Relaxed crystal structures

SnGeS2 (P63mc), relaxed in r2SCAN+rVV10:
{"group": "P6_3mc", "cell": {"a": 3.761, "c": 15.418}, "sites": [["Ge", "2a", 0, 0, 0.1693], ["Sn", "2b", "1/3", "2/3", 0.8113], ["S", "2b", "1/3", "2/3", 0.0954], ["S", "2b", "1/3", "2/3", 0.4015]]}

GeO (R3m), relaxed in r2SCAN+rVV10:
{"group": "R3m", "cell": {"a": 2.96, "c": 12.476}, "sites": [["Ge", "3a", 0, 0, 0.2128], ["O", "3a", 0, 0, 0.7997]]}

GeAs4Se (P3m1), relaxed in r2SCAN+rVV10:
{"group": "P3m1", "cell": {"a": 3.752, "c": 11.146}, "sites": [["Se", "1a", 0, 0, 0], ["Ge", "1b", "1/3", "2/3", 0.1204], ["As", "1c", "2/3", "1/3", 0.3041], ["As", "1a", 0, 0, 0.4191], ["As", "1b", "1/3", "2/3", 0.6252], ["As", "1c", "2/3", "1/3", 0.7412]]}
